Relaxed point defects in ZnPSe3 (C2/m)

Each is one defect in a periodic cell, named by the atoms that it adds and removes. Nearby atoms may have rearranged, and its site needn't be the most stable one. Unless it was free, the lattice is the bulk crystal's, which may come from another functional.

One interstitial Se atom (P10Se31Zn10, charge -1, atomic moments summing to 0.6 μB), loosely relaxed in r2SCAN+rVV10:
51
Lattice="-8.3346 0 6.7259 0 10.8682 0 -7.3493 5.4341 -6.7526" pbc="T T T"
Zn -7.292 7.157 -6.103
P -7.4 10.873 -5.665
Se -6.269 5.217 -4.969
Se -6.309 12.64 -5.017
Se -9.438 14.451 -5.025
Se -6.365 9.075 -4.849
Se -9.988 8.944 -1.919
Se -10.508 12.584 -1.78
Se -7.286 3.542 -1.652
Se -4.147 5.309 -1.672
Se -7.305 7.214 -1.667
Se -4.138 12.658 -1.688
Se -13.517 14.354 -1.67
Se -10.317 5.362 -1.601
Se -12.649 8.157 -1.557
Se -4.402 8.987 -1.595
Se -7.177 10.968 -1.607
P -12.614 5.61 -1.318
P -9.314 10.854 -1.2
P -6.255 5.393 -1.095
P -3.216 10.772 -1.102
Zn -9.516 3.502 -0.152
Zn -3.182 7.206 -0.062
Zn -15.533 14.443 -0.107
Zn -3.129 3.616 0.043
Zn -9.4 7.075 0
Zn -12.615 12.69 -0.033
Zn -6.23 12.732 0.026
Zn -6.315 9.067 0.099
Zn -12.52 8.926 0.694
P -12.555 5.423 0.938
P -9.399 10.832 1.02
P -6.268 5.425 1.117
P -3.161 10.786 1.118
Se -11.509 3.588 1.556
Se -11.511 10.929 1.647
Se -8.428 12.699 1.614
Se -2.153 1.805 1.688
Se -5.207 3.59 1.692
Se -8.335 5.405 1.743
Se -2.132 5.417 1.707
Se -5.164 7.245 1.663
Se -8.385 8.992 1.654
Se -5.249 10.896 1.761
Se -11.405 7.083 1.856
Se -9.615 3.789 4.941
Se -9.55 10.533 4.871
Se -6.364 5.651 4.954
Se -7.403 1.505 5.163
Se -9.461 7.364 5.176
P -8.415 5.464 5.583

One interstitial Se atom (P10Se31Zn10, charge -5, atomic moments summing to 0.7 μB), relaxed in r2SCAN+rVV10:
51
Lattice="-8.3346 0 6.7259 0 10.8682 0 -7.3493 5.4341 -6.7526" pbc="T T T"
Zn -7.213 7.297 -6.377
Zn -7.236 14.421 -6.409
P -7.393 10.86 -5.891
Se -6.366 5.412 -5.056
Se -6.275 9.178 -5.008
Se -6.273 12.555 -5.039
Se -9.54 7.244 -4.939
Se -9.552 14.493 -4.927
Se -4.154 5.409 -1.904
Se -10.338 12.675 -1.871
Se -10.359 9.058 -1.834
Se -4.323 9.075 -1.674
Se -7.266 10.847 -1.712
Se -13.528 10.866 -1.729
Se -4.291 12.676 -1.669
Se -7.466 3.619 -1.561
Se -7.441 7.242 -1.592
Se -10.395 5.422 -1.534
P -9.384 10.874 -1.182
P -6.308 5.434 -1.081
P -3.16 10.863 -1.087
P -12.498 5.436 -0.893
Zn -12.642 9.011 -0.367
Zn -12.675 12.752 -0.421
Zn -3.066 7.184 -0.269
Zn -3.04 3.612 -0.194
Zn -6.266 9.059 0.016
Zn -6.276 12.676 -0.045
Zn -9.477 3.671 0.232
Zn -9.505 7.241 0.171
P -6.239 5.442 1.046
P -9.382 10.873 1.054
P -3.159 10.864 1.15
P -12.338 5.414 1.41
Se -11.608 7.763 1.392
Se -11.615 13.944 1.355
Se -2.148 5.435 1.502
Se -5.07 7.25 1.529
Se -5.112 3.629 1.559
Se -8.252 9.061 1.633
Se -8.224 12.663 1.65
Se -11.401 10.866 1.687
Se -5.277 10.891 1.681
Se -8.393 5.461 1.872
Se -10.44 5.381 3.347
Se -6.252 1.701 4.999
Se -6.289 9.195 4.988
Se -9.48 10.851 4.997
Se -9.257 3.071 5.336
P -8.54 5.42 5.286
Se -9.275 7.76 5.308

Zn in place of one P atom (P9Se30Zn11, charge -1), loosely relaxed in r2SCAN+rVV10:
50
Lattice="-8.3346 0 6.7259 0 10.8682 0 -7.3493 5.4341 -6.7526" pbc="T T T"
P -7.355 10.865 -5.653
Se -6.276 5.416 -5.091
Se -9.357 7.306 -5.112
Se -6.308 9.014 -5.113
Se -6.261 12.697 -5.12
Se -9.403 14.551 -5.05
Se -9.431 10.919 -5.016
Zn -6.341 5.172 -2.648
Se -7.566 14.15 -1.955
Se -4.111 12.711 -1.785
Se -10.488 5.438 -1.742
Se -13.602 14.452 -1.652
Se -13.634 7.272 -1.647
Se -10.474 8.935 -1.596
Se -4.223 9.064 -1.634
Se -7.315 10.68 -1.629
Se -10.567 12.571 -1.647
Se -4.306 5.468 -1.304
Se -7.177 7.099 -1.286
P -12.559 5.429 -1.099
P -9.426 10.794 -1.064
P -3.124 10.886 -1.139
Zn -6.295 12.899 -0.274
Zn -9.192 3.708 -0.145
Zn -12.525 9.05 -0.009
Zn -12.5 12.614 0.045
Zn -3.237 3.623 0.085
Zn -9.358 7.188 0.072
Zn -3.148 7.37 0.102
Zn -6.241 9.181 0.253
P -6.145 5.714 0.431
P -12.457 5.404 1.121
P -3.127 10.931 1.081
P -9.402 10.857 1.154
Se -5.38 3.716 1.416
Se -8.233 5.404 1.478
Se -11.374 3.596 1.644
Se -11.474 7.244 1.719
Se -5.19 7.299 1.682
Se -11.525 10.801 1.717
Se -5.214 11.077 1.681
Se -8.34 12.681 1.668
Se -8.362 9.037 1.779
Se -9.488 3.669 5.001
Se -6.252 5.434 5.019
Se -9.443 7.254 5.05
Se -9.327 10.849 5.07
P -8.347 5.435 5.603
Zn -8.457 1.957 6.563
Zn -8.378 8.943 6.668

Zn in place of one P atom (P9Se30Zn11, charge -3), loosely relaxed in r2SCAN+rVV10:
50
Lattice="-8.3346 0 6.7259 0 10.8682 0 -7.3493 5.4341 -6.7526" pbc="T T T"
Zn -7.349 7.268 -6.734
Zn -7.347 14.478 -6.703
P -7.339 10.87 -5.611
Se -6.284 5.449 -5.072
Se -6.237 12.694 -5.055
Se -6.255 9.042 -5.044
Se -9.405 10.859 -5.005
Se -7.451 3.414 -1.784
Se -10.462 5.398 -1.802
Se -3.899 5.457 -1.774
Se -7.475 7.439 -1.804
Se -4.215 9.069 -1.784
Se -4.187 12.699 -1.787
Se -13.611 7.256 -1.692
Se -13.555 10.85 -1.674
Se -10.572 9.066 -1.61
Se -7.345 10.861 -1.591
Se -10.546 12.665 -1.623
Zn -6.253 5.435 -1.549
P -12.536 5.427 -1.165
P -3.148 10.878 -1.191
P -9.442 10.862 -1.047
Zn -3.316 7.209 -0.152
Zn -9.224 3.672 -0.097
Zn -3.287 3.717 -0.139
Zn -9.26 7.133 -0.142
Zn -6.392 8.848 -0.097
Zn -6.319 12.874 -0.1
Zn -12.533 12.663 0.013
Zn -12.533 9.08 0.068
P -6.26 5.441 0.82
P -3.17 10.869 1.024
P -12.501 5.429 1.055
P -9.41 10.869 1.169
Se -2.09 1.824 1.593
Se -11.437 3.61 1.611
Se -5.205 3.619 1.613
Se -8.344 5.425 1.632
Se -11.406 7.246 1.588
Se -5.232 7.275 1.611
Se -2.12 9.01 1.569
Se -5.258 10.877 1.586
Se -8.394 9.035 1.742
Se -11.521 10.881 1.744
Se -8.369 12.698 1.732
Se -9.35 10.866 5.031
Se -9.318 3.576 5.083
Se -9.281 7.297 5.062
Se -6.297 9.041 5.076
P -8.307 5.435 5.648

Zn in place of one P atom (P9Se30Zn11, charge -2, atomic moments summing to 0.7 μB), relaxed in r2SCAN+rVV10:
50
Lattice="-8.3346 0 6.7259 0 10.8682 0 -7.3493 5.4341 -6.7526" pbc="T T T"
Zn -7.345 14.459 -6.716
P -7.344 10.853 -5.637
Se -6.295 5.451 -5.081
Se -6.283 9.008 -5.083
Se -6.242 12.675 -5.071
Se -9.415 10.85 -5.031
Se -7.488 3.419 -1.751
Se -10.429 5.409 -1.761
Se -3.908 5.531 -1.799
Se -4.219 9.098 -1.811
Se -4.175 12.737 -1.764
Se -13.571 7.26 -1.722
Se -7.464 7.534 -1.676
Se -13.552 10.808 -1.688
Se -7.388 10.921 -1.712
Se -10.584 9.073 -1.65
Se -10.569 12.691 -1.639
Zn -6.239 5.459 -1.528
P -12.526 5.427 -1.163
P -3.145 10.897 -1.205
P -9.489 10.874 -1.092
Zn -3.251 3.831 -0.152
Zn -3.312 7.261 -0.15
Zn -9.296 3.644 -0.012
Zn -9.296 7.164 -0.029
Zn -12.562 12.636 -0.013
Zn -6.274 12.851 -0.05
Zn -6.228 8.846 0.067
Zn -12.536 9.063 0.067
P -6.263 5.416 0.851
P -3.157 10.849 1.009
P -12.513 5.424 1.056
P -9.416 10.865 1.128
Se -2.146 8.959 1.533
Se -5.28 10.832 1.544
Se -2.077 1.763 1.639
Se -11.466 3.598 1.623
Se -5.163 3.601 1.593
Se -11.416 7.245 1.604
Se -8.34 5.393 1.669
Se -5.197 7.195 1.697
Se -8.391 9.043 1.727
Se -11.52 10.884 1.727
Se -8.356 12.682 1.703
Se -9.251 7.3 5.023
Se -9.349 10.866 5.013
Se -9.348 3.579 5.07
Se -6.29 9.045 5.06
P -8.306 5.433 5.622
Zn -8.359 1.819 6.679

Zn in place of one Se atom (P10Se29Zn11, charge +2), relaxed in r2SCAN+rVV10:
50
Lattice="-8.3346 0 6.7259 0 10.8682 0 -7.3493 5.4341 -6.7526" pbc="T T T"
P -7.36 10.983 -5.638
Se -8.856 14.653 -5.356
Se -9.021 7.351 -5.218
Se -6.006 12.668 -5.062
Se -6.342 9.178 -5.002
Zn -6.55 4.244 -4.359
Se -7.238 3.762 -2.032
Se -4.166 5.485 -1.771
Se -7.452 7.292 -1.751
Se -10.471 9.046 -1.643
Se -4.187 9.065 -1.607
Se -7.257 10.94 -1.634
Se -10.401 12.756 -1.61
Se -13.618 14.482 -1.632
Se -13.61 7.268 -1.529
Se -4.315 12.754 -1.546
Se -10.547 5.397 -1.4
P -6.27 5.531 -1.225
P -9.382 10.862 -1.083
P -3.179 10.946 -1.118
P -12.657 5.409 -0.802
Zn -3.179 7.146 -0.174
Zn -6.403 8.935 -0.168
Zn -12.514 12.542 -0.162
Zn -3.097 3.695 0.084
Zn -9.512 7.25 0.148
Zn -12.557 8.997 0.173
Zn -9.655 3.536 0.287
Zn -6.121 12.356 0.296
P -6.261 5.425 0.994
P -9.375 10.836 1.128
P -2.859 10.983 1.078
P -12.794 5.333 1.419
Se -5.179 3.607 1.619
Se -8.354 5.386 1.634
Se -2.136 5.648 1.642
Se -5.237 7.301 1.566
Se -8.274 9.021 1.676
Se -11.48 10.847 1.698
Se -8.266 12.666 1.694
Se -11.567 3.553 1.902
Se -11.671 7.225 1.852
Se -4.847 10.802 1.931
Se -9.501 11.051 4.713
Se -9.464 7.201 4.814
Se -9.489 3.776 4.968
Se -6.206 5.362 5.01
P -8.295 5.512 5.603
Zn -8.56 9.156 5.942
Zn -8.492 1.944 6.278

Zn in place of one Se atom (P10Se29Zn11, charge +4), loosely relaxed in r2SCAN+rVV10:
50
Lattice="-8.3346 0 6.7259 0 10.8682 0 -7.3493 5.4341 -6.7526" pbc="T T T"
P -7.266 10.735 -5.514
Se -6.885 6.45 -5.234
Se -6.244 12.634 -5.076
Se -9.213 14.485 -4.957
Zn -6.155 8.759 -4.903
Se -9.627 7.182 -4.756
Se -4.159 5.549 -2.057
Se -7.245 3.525 -1.913
Se -7.297 7.291 -1.804
Se -10.252 9.013 -1.846
Se -10.45 12.679 -1.703
Se -4.129 8.916 -1.565
Se -7.228 10.86 -1.649
Se -4.149 12.631 -1.596
Se -10.397 5.402 -1.274
P -6.333 5.383 -1.325
Se -13.539 14.408 -1.271
P -9.351 10.877 -1.116
P -3.117 10.783 -1.04
P -12.52 5.42 -0.819
Zn -12.436 8.892 -0.825
Zn -9.076 3.441 -0.18
Zn -9.109 7.337 -0.082
Zn -0.146 8.751 -0.077
Zn -12.501 12.328 -0.121
Zn -6.209 8.997 0
Zn -6.174 12.514 0.129
Zn -2.915 3.339 0.175
Zn -2.922 7.34 0.33
P -6.188 5.353 0.923
P -9.38 10.877 1.112
P -3.114 10.773 1.195
P -12.955 6.105 1.268
Se -5.119 3.548 1.548
Se -8.276 5.374 1.562
Se -5.183 7.181 1.568
Se -12.096 8.248 1.572
Se -2.078 5.32 1.673
Se -8.414 8.986 1.706
Se -5.226 10.651 1.744
Se -8.289 12.717 1.654
Se -11.457 11.152 1.797
Se -12.305 4.401 2.625
Se -6.076 1.583 4.681
Se -6.257 5.364 4.934
Se -9.401 10.552 4.92
Se -9.477 3.515 5.037
Se -9.437 7.042 5.061
P -8.321 5.276 5.729
Zn -8.227 1.591 5.836

Zn in place of one Se atom (P10Se29Zn11, charge -2), loosely relaxed in r2SCAN+rVV10:
50
Lattice="-8.3346 0 6.7259 0 10.8682 0 -7.3493 5.4341 -6.7526" pbc="T T T"
P -7.446 11.177 -5.619
Se -6.348 13.04 -5.288
Se -6.123 5.382 -4.987
Se -8.177 7.811 -4.962
Zn -6.356 9.28 -4.804
Se -7.394 10.867 -1.851
Se -4.306 12.651 -1.905
Se -10.47 5.407 -1.76
Se -4.232 5.543 -1.789
Se -7.352 3.588 -1.716
Se -10.407 8.969 -1.678
Se -4.27 8.998 -1.694
Se -7.429 7.205 -1.569
Se -13.548 7.344 -1.499
Se -10.696 12.547 -1.516
P -12.543 5.337 -1.106
P -6.243 5.405 -1.131
P -3.283 10.919 -1.138
P -9.423 10.809 -0.997
Zn -6.316 9.113 -0.092
Zn -6.182 12.601 -0.136
Zn -9.372 3.457 -0.049
Zn -3.174 7.487 -0.017
Zn -9.252 7.011 0.141
Zn -12.089 8.566 0.066
Zn -12.706 12.078 0.151
Zn -2.604 3.78 0.737
P -3.168 11.181 1.046
P -12.433 5.164 1.113
P -6.115 5.333 1.084
P -9.45 10.836 1.209
Se -4.958 3.473 1.541
Se -2.082 9.305 1.544
Se -5.29 10.793 1.538
Se -8.156 12.634 1.52
Se -11.335 3.339 1.592
Se -8.248 8.983 1.595
Se -8.201 5.186 1.726
Se -11.203 6.899 1.738
Se -5.237 7.207 1.717
Se -2.192 5.966 1.753
Se -12.509 10.158 1.755
Se -6.475 5.391 4.931
Se -9.505 7.379 4.945
Se -6.347 9.127 4.905
Se -9.493 10.907 4.889
Se -9.766 3.797 5.149
P -8.505 5.576 5.642
Zn -8.488 1.872 6.241
Zn -8.41 9.22 6.59

Zn in place of one Se atom (P10Se29Zn11, charge -4), relaxed in r2SCAN+rVV10:
50
Lattice="-8.3346 0 6.7259 0 10.8682 0 -7.3493 5.4341 -6.7526" pbc="T T T"
Zn -7.367 7.154 -6.673
Zn -7.284 15.195 -6.355
P -7.325 11.008 -5.339
Se -6.377 13.051 -5.153
Se -6.033 8.267 -4.874
Zn -6.222 5.839 -4.791
P -6.334 5.446 -2.469
Se -10.503 5.229 -1.876
Se -4.185 5.487 -1.877
Se -7.395 3.568 -1.831
Se -4.26 12.705 -1.76
Se -13.529 7.213 -1.704
Se -7.496 7.304 -1.724
Se -4.245 9.031 -1.711
Se -10.592 9.11 -1.701
Se -7.339 10.872 -1.614
Se -10.468 12.718 -1.611
Se -13.63 10.771 -1.453
P -3.22 10.894 -1.158
P -12.53 5.39 -1.052
P -9.471 10.838 -1.09
Zn -9.238 6.601 -0.173
Zn -9.321 3.568 0.031
Zn -3.141 7.324 -0.024
Zn -6.317 8.939 -0.005
Zn -12.686 12.733 0.019
Zn -6.213 12.786 -0.005
Zn -3.136 3.778 0.068
Zn -12.574 8.848 0.25
P -6.215 5.415 0.658
P -9.425 10.829 1.138
P -3.222 10.927 1.068
P -12.364 5.472 1.176
Se -10.963 7.198 1.432
Se -11.347 3.564 1.599
Se -5.131 3.639 1.56
Se -5.267 7.254 1.593
Se -2.159 9.118 1.64
Se -5.321 10.886 1.625
Se -2.15 1.839 1.705
Se -8.205 5.251 1.688
Se -2.189 5.648 1.691
Se -8.324 9.069 1.739
Se -11.546 10.871 1.705
Se -8.343 12.666 1.686
Se -9.432 7.175 5.021
Se -9.473 10.853 4.967
Se -6.396 9.088 5.151
Se -9.399 3.592 5.333
P -8.387 5.503 5.922

Zn in place of one Se atom (P10Se29Zn11, charge +1, atomic moments summing to 0.6 μB), loosely relaxed in r2SCAN+rVV10:
50
Lattice="-8.3346 0 6.7259 0 10.8682 0 -7.3493 5.4341 -6.7526" pbc="T T T"
P -7.339 10.84 -5.633
Se -9.197 14.478 -5.252
Se -9.163 7.222 -5.134
Se -6.285 8.988 -5.091
Se -6.194 12.672 -5.061
Zn -6.744 4.247 -4.31
Se -7.335 3.739 -1.857
Se -4.194 5.496 -1.79
Se -7.408 7.325 -1.689
Se -10.462 9.074 -1.696
Se -4.188 9.067 -1.693
Se -13.54 10.859 -1.693
Se -7.273 10.93 -1.696
Se -10.438 12.752 -1.682
Se -10.525 5.391 -1.551
Se -13.604 7.258 -1.59
Se -4.24 12.755 -1.607
Se -13.63 14.495 -1.545
P -6.275 5.52 -1.176
P -9.397 10.897 -1.132
P -3.156 10.91 -1.139
P -12.607 5.453 -0.828
Zn -3.182 7.138 -0.099
Zn -6.302 9.036 -0.103
Zn -9.434 7.229 0.033
Zn -12.481 12.715 0.008
Zn -3.057 3.606 0.058
Zn -12.477 9.038 0.09
Zn -6.193 12.496 0.121
Zn -9.613 3.627 0.166
P -6.238 5.43 1.039
P -9.357 10.896 1.085
P -3.004 10.894 1.075
P -12.735 5.491 1.391
Se -5.167 3.591 1.601
Se -5.175 7.282 1.601
Se -8.279 12.748 1.614
Se -8.323 5.433 1.67
Se -2.112 5.451 1.651
Se -11.396 7.315 1.686
Se -8.251 9.102 1.667
Se -11.461 10.927 1.681
Se -11.542 3.637 1.799
Se -5.053 10.81 1.802
Se -9.455 7.186 4.927
Se -9.408 10.97 4.891
Se -9.456 3.697 4.966
P -8.286 5.45 5.619
Zn -8.526 9.045 6.239
Zn -8.421 1.992 6.445

Zn in place of one Se atom (P10Se29Zn11, charge +3, atomic moments summing to 0.6 μB), relaxed in r2SCAN+rVV10:
50
Lattice="-8.3346 0 6.7259 0 10.8682 0 -7.3493 5.4341 -6.7526" pbc="T T T"
P -7.252 10.728 -5.521
Se -6.815 6.372 -5.232
Se -9.408 10.765 -5.058
Se -6.228 12.642 -5.074
Zn -6.129 8.711 -4.967
Se -9.294 14.443 -5.028
Se -9.626 7.208 -4.845
Se -10.231 9.024 -1.861
Se -7.198 3.564 -1.812
Se -4.104 5.467 -1.668
Se -7.246 7.268 -1.734
Se -7.236 10.88 -1.669
Se -10.455 12.71 -1.687
Se -4.142 8.932 -1.608
Se -4.148 12.647 -1.638
Se -13.559 14.422 -1.354
Se -10.401 5.417 -1.345
P -6.238 5.398 -1.147
P -3.132 10.798 -1.07
P -9.349 10.899 -1.125
P -12.531 5.429 -0.884
Zn -12.417 8.873 -0.837
Zn -9.099 3.49 -0.157
Zn -9.123 7.33 -0.084
Zn -0.157 8.727 -0.077
Zn -12.522 12.41 -0.089
Zn -6.199 8.993 -0.004
Zn -3.052 3.465 0.114
Zn -6.191 12.595 0.09
Zn -3.065 7.247 0.216
P -6.263 5.377 1.08
P -9.402 10.888 1.101
P -3.127 10.79 1.159
P -12.884 5.987 1.252
Se -12.081 8.143 1.523
Se -8.384 5.386 1.625
Se -8.298 12.715 1.649
Se -5.173 3.561 1.663
Se -5.229 7.203 1.693
Se -8.421 9.004 1.687
Se -5.246 10.687 1.692
Se -11.469 11.146 1.782
Se -12.038 4.329 2.353
Se -6.104 1.598 4.65
Se -9.405 10.554 4.918
Se -6.225 5.366 4.966
Se -9.389 7.031 5.03
Se -9.453 3.506 5.053
P -8.3 5.267 5.727
Zn -8.228 1.577 5.879

P in place of one Zn atom (P11Se30Zn9, charge +1), relaxed in r2SCAN+rVV10:
50
Lattice="-8.3346 0 6.7259 0 10.8682 0 -7.3493 5.4341 -6.7526" pbc="T T T"
Zn -7.345 14.401 -6.717
P -7.378 10.857 -5.638
Se -6.341 5.396 -5.069
Se -9.384 7.248 -5.095
Se -6.312 8.998 -5.086
Se -6.277 12.657 -5.044
Se -7.349 3.608 -1.711
Se -10.457 5.421 -1.729
Se -4.171 5.455 -1.709
Se -7.332 7.273 -1.699
Se -10.476 9.023 -1.699
Se -4.196 9.053 -1.714
Se -13.579 10.837 -1.71
Se -7.295 10.854 -1.695
Se -10.461 12.69 -1.707
Se -4.187 12.719 -1.682
P -12.56 5.4 -1.141
P -6.283 5.434 -1.134
P -9.409 10.858 -1.129
P -3.158 10.878 -1.11
P -0.028 1.777 0.006
Zn -9.408 3.613 -0.017
Zn -3.206 3.679 0.01
Zn -9.404 7.252 -0.043
Zn -3.169 7.266 -0.026
Zn -12.519 9.046 -0.02
Zn -6.313 9.04 0.006
Zn -12.523 12.679 -0.046
Zn -6.294 12.683 -0.041
P -12.543 5.43 1.064
P -6.297 5.442 1.082
P -3.137 10.837 1.094
P -9.416 10.865 1.087
Se -5.243 3.6 1.649
Se -11.488 7.26 1.64
Se -5.221 7.271 1.648
Se -8.353 12.706 1.64
Se -11.518 3.595 1.66
Se -8.402 5.443 1.664
Se -2.127 5.437 1.696
Se -8.368 9.039 1.683
Se -2.09 9.002 1.667
Se -11.528 10.883 1.657
Se -5.227 10.884 1.699
Se -6.269 1.812 5.031
Se -9.4 7.236 5.035
Se -9.424 3.575 5.089
Se -6.287 9.003 5.06
Se -9.353 10.849 5.061
P -8.326 5.42 5.634

P in place of one Zn atom (P11Se30Zn9, charge -1), loosely relaxed in r2SCAN+rVV10:
50
Lattice="-8.3346 0 6.7259 0 10.8682 0 -7.3493 5.4341 -6.7526" pbc="T T T"
P -7.313 11.031 -5.241
Se -6.447 13.16 -5.248
Se -6.228 5.301 -5.15
Se -6.136 8.597 -5.148
Se -9.456 7.277 -5.029
Se -10.425 5.445 -1.811
Se -7.365 3.585 -1.698
Se -4.191 5.41 -1.742
Se -7.355 7.236 -1.739
Se -10.516 9.046 -1.674
Se -4.28 9.007 -1.65
Se -7.349 10.852 -1.706
Se -10.522 12.699 -1.682
Se -4.174 12.703 -1.731
Se -13.615 10.9 -1.528
P -12.514 5.392 -1.199
P -6.272 5.418 -1.154
P -3.173 10.848 -1.147
P -9.456 10.886 -1.122
Zn -9.383 3.602 -0.063
Zn -9.37 7.204 -0.111
Zn -6.221 12.702 -0.083
Zn -3.077 7.299 0.023
Zn -6.317 9.063 -0.019
Zn -3.029 3.679 0.098
Zn -12.514 9.105 0.058
Zn -12.686 12.725 0.091
P -15.385 7.204 0.17
P -12.449 5.424 1.015
P -6.278 5.445 1.063
P -9.449 10.877 1.098
P -3.165 10.907 1.077
Se -11.397 3.6 1.598
Se -5.21 3.623 1.638
Se -8.374 5.427 1.642
Se -11.325 7.214 1.591
Se -5.264 7.296 1.629
Se -8.381 9.04 1.643
Se -5.294 10.941 1.617
Se -8.362 12.694 1.649
Se -2.224 5.567 1.689
Se -2.109 9.124 1.688
Se -11.557 10.892 1.71
Se -6.195 9.027 4.91
Se -9.459 10.741 4.876
Se -6.278 1.787 5.037
Se -9.45 7.108 5.025
Se -9.322 3.602 5.239
P -8.338 5.424 5.98
Zn -8.444 8.98 6.357

P in place of one Zn atom (P11Se30Zn9, charge -3), loosely relaxed in r2SCAN+rVV10:
50
Lattice="-8.3346 0 6.7259 0 10.8682 0 -7.3493 5.4341 -6.7526" pbc="T T T"
P -7.253 7.011 -5.979
P -7.356 10.868 -5.489
Se -7.055 4.984 -5.124
Se -6.302 12.79 -5.121
Se -5.898 8.121 -4.606
Se -10.41 5.359 -1.767
Se -4.237 5.457 -1.849
Se -10.52 9.084 -1.803
Se -7.312 10.871 -1.794
Se -4.146 12.74 -1.79
Se -7.372 3.606 -1.728
Se -13.447 7.278 -1.659
Se -7.375 7.279 -1.709
Se -4.289 9.089 -1.677
Se -10.482 12.669 -1.745
Se -13.453 14.533 -1.719
Se -13.625 10.8 -1.524
P -6.297 5.452 -1.163
P -9.425 10.848 -1.208
P -3.126 10.91 -1.162
P -12.449 5.49 -0.938
Zn -9.389 7.156 -0.287
Zn -6.165 12.785 -0.222
Zn -9.412 3.617 -0.072
Zn -3.056 7.369 -0.132
Zn -3.063 3.862 -0.015
Zn -6.273 9.172 0.003
Zn -12.587 12.694 0.021
Zn -12.656 8.779 0.281
P -9.394 10.862 1.017
P -6.255 5.458 1.056
P -3.236 10.935 1.081
P -12.428 5.514 1.304
Se -10.969 7.219 1.531
Se -5.364 11.152 1.541
Se -11.326 3.57 1.557
Se -5.122 3.657 1.551
Se -2.207 5.703 1.597
Se -5.194 7.31 1.578
Se -8.265 9.094 1.614
Se -11.519 10.832 1.591
Se -8.361 12.699 1.582
Se -8.303 5.357 1.666
Se -2.218 1.955 1.752
Se -2.646 9.025 1.873
Se -9.456 10.884 4.844
Se -9.349 7.359 5.011
Se -9.48 3.746 5.096
P -8.388 5.488 5.803
Zn -8.198 9.062 6.39

P in place of one Zn atom (P11Se30Zn9, charge -2, atomic moments summing to 0.7 μB), loosely relaxed in r2SCAN+rVV10:
50
Lattice="-8.3346 0 6.7259 0 10.8682 0 -7.3493 5.4341 -6.7526" pbc="T T T"
P -7.413 7.035 -6.176
P -7.316 10.961 -5.446
Se -7.033 5.158 -5.081
Se -6.264 12.864 -5.073
Se -6.214 8.543 -4.915
Se -10.404 5.413 -1.768
Se -4.209 5.407 -1.827
Se -10.502 9.06 -1.779
Se -7.31 10.864 -1.792
Se -10.485 12.661 -1.765
Se -4.163 12.703 -1.765
Se -7.349 3.592 -1.71
Se -7.354 7.254 -1.733
Se -4.306 9.051 -1.696
Se -13.444 14.504 -1.682
Se -13.517 7.226 -1.598
Se -13.603 10.837 -1.566
P -9.421 10.854 -1.209
P -3.152 10.86 -1.166
P -6.28 5.437 -1.148
P -12.436 5.464 -0.926
Zn -9.368 7.219 -0.19
Zn -6.196 12.728 -0.158
Zn -9.411 3.67 -0.142
Zn -3.106 7.303 -0.125
Zn -3.083 3.804 -0.012
Zn -6.275 9.141 -0.04
Zn -12.52 12.701 0.041
Zn -12.58 8.843 0.136
P -9.38 10.853 1.011
P -6.246 5.459 1.072
P -3.247 10.87 1.069
P -12.409 5.445 1.297
Se -11.234 3.56 1.564
Se -5.134 3.653 1.592
Se -11.099 7.228 1.586
Se -5.13 7.298 1.573
Se -8.282 9.048 1.586
Se -11.513 10.826 1.588
Se -5.357 11.059 1.586
Se -8.337 12.662 1.606
Se -2.277 1.941 1.719
Se -8.313 5.415 1.657
Se -2.15 5.602 1.675
Se -2.506 8.996 1.821
Se -9.467 10.792 4.844
Se -9.452 3.739 5.127
Se -9.335 7.346 5.114
P -8.336 5.472 5.816
Zn -8.191 9.128 6.464

P in place of one Se atom (P11Se29Zn10, charge +1), loosely relaxed in r2SCAN+rVV10:
50
Lattice="-8.3346 0 6.7259 0 10.8682 0 -7.3493 5.4341 -6.7526" pbc="T T T"
P -7.386 11.045 -5.611
Se -9.152 7.276 -5.198
P -6.552 15.127 -5.244
Se -6.299 9.298 -4.972
Se -9.47 11.038 -5.015
Se -9.639 14.473 -4.899
Se -6.066 12.826 -4.828
Se -7.197 7.198 -1.851
Se -13.555 11.007 -1.664
Se -10.47 12.632 -1.683
Se -7.367 3.553 -1.613
Se -4.125 5.289 -1.561
Se -10.456 5.532 -1.645
Se -10.459 8.976 -1.64
Se -4.266 9.052 -1.632
Se -7.288 10.811 -1.64
Se -4.15 12.746 -1.649
Se -13.641 7.329 -1.499
P -12.57 5.393 -1.111
P -6.252 5.392 -1.091
P -9.398 10.827 -1.087
P -3.176 10.876 -1.104
Zn -9.107 7.314 -0.227
Zn -9.392 3.678 -0.058
Zn -3.115 7.337 0
Zn -6.257 12.718 -0.037
Zn -12.368 12.413 0.101
Zn -3.236 3.645 0.248
Zn -12.407 8.717 0.232
Zn -6.233 9.183 0.153
P -12.798 5.007 1.081
P -6.314 5.502 1.122
P -9.383 10.812 1.124
P -3.07 10.901 1.12
Se -11.349 3.414 1.557
Se -8.447 5.522 1.624
Se -5.191 7.308 1.653
Se -8.332 8.961 1.652
Se -11.508 10.606 1.715
Se -5.184 11.108 1.694
Se -8.371 12.646 1.727
Se -5.331 3.661 1.803
Se -12.213 6.886 2.023
Se -6.078 9.108 4.659
Se -9.458 10.962 4.803
Se -9.442 3.856 4.978
Se -9.46 7.368 5.042
P -8.287 5.597 5.651
Zn -8.124 9.215 5.99
Zn -8.591 1.926 6.28
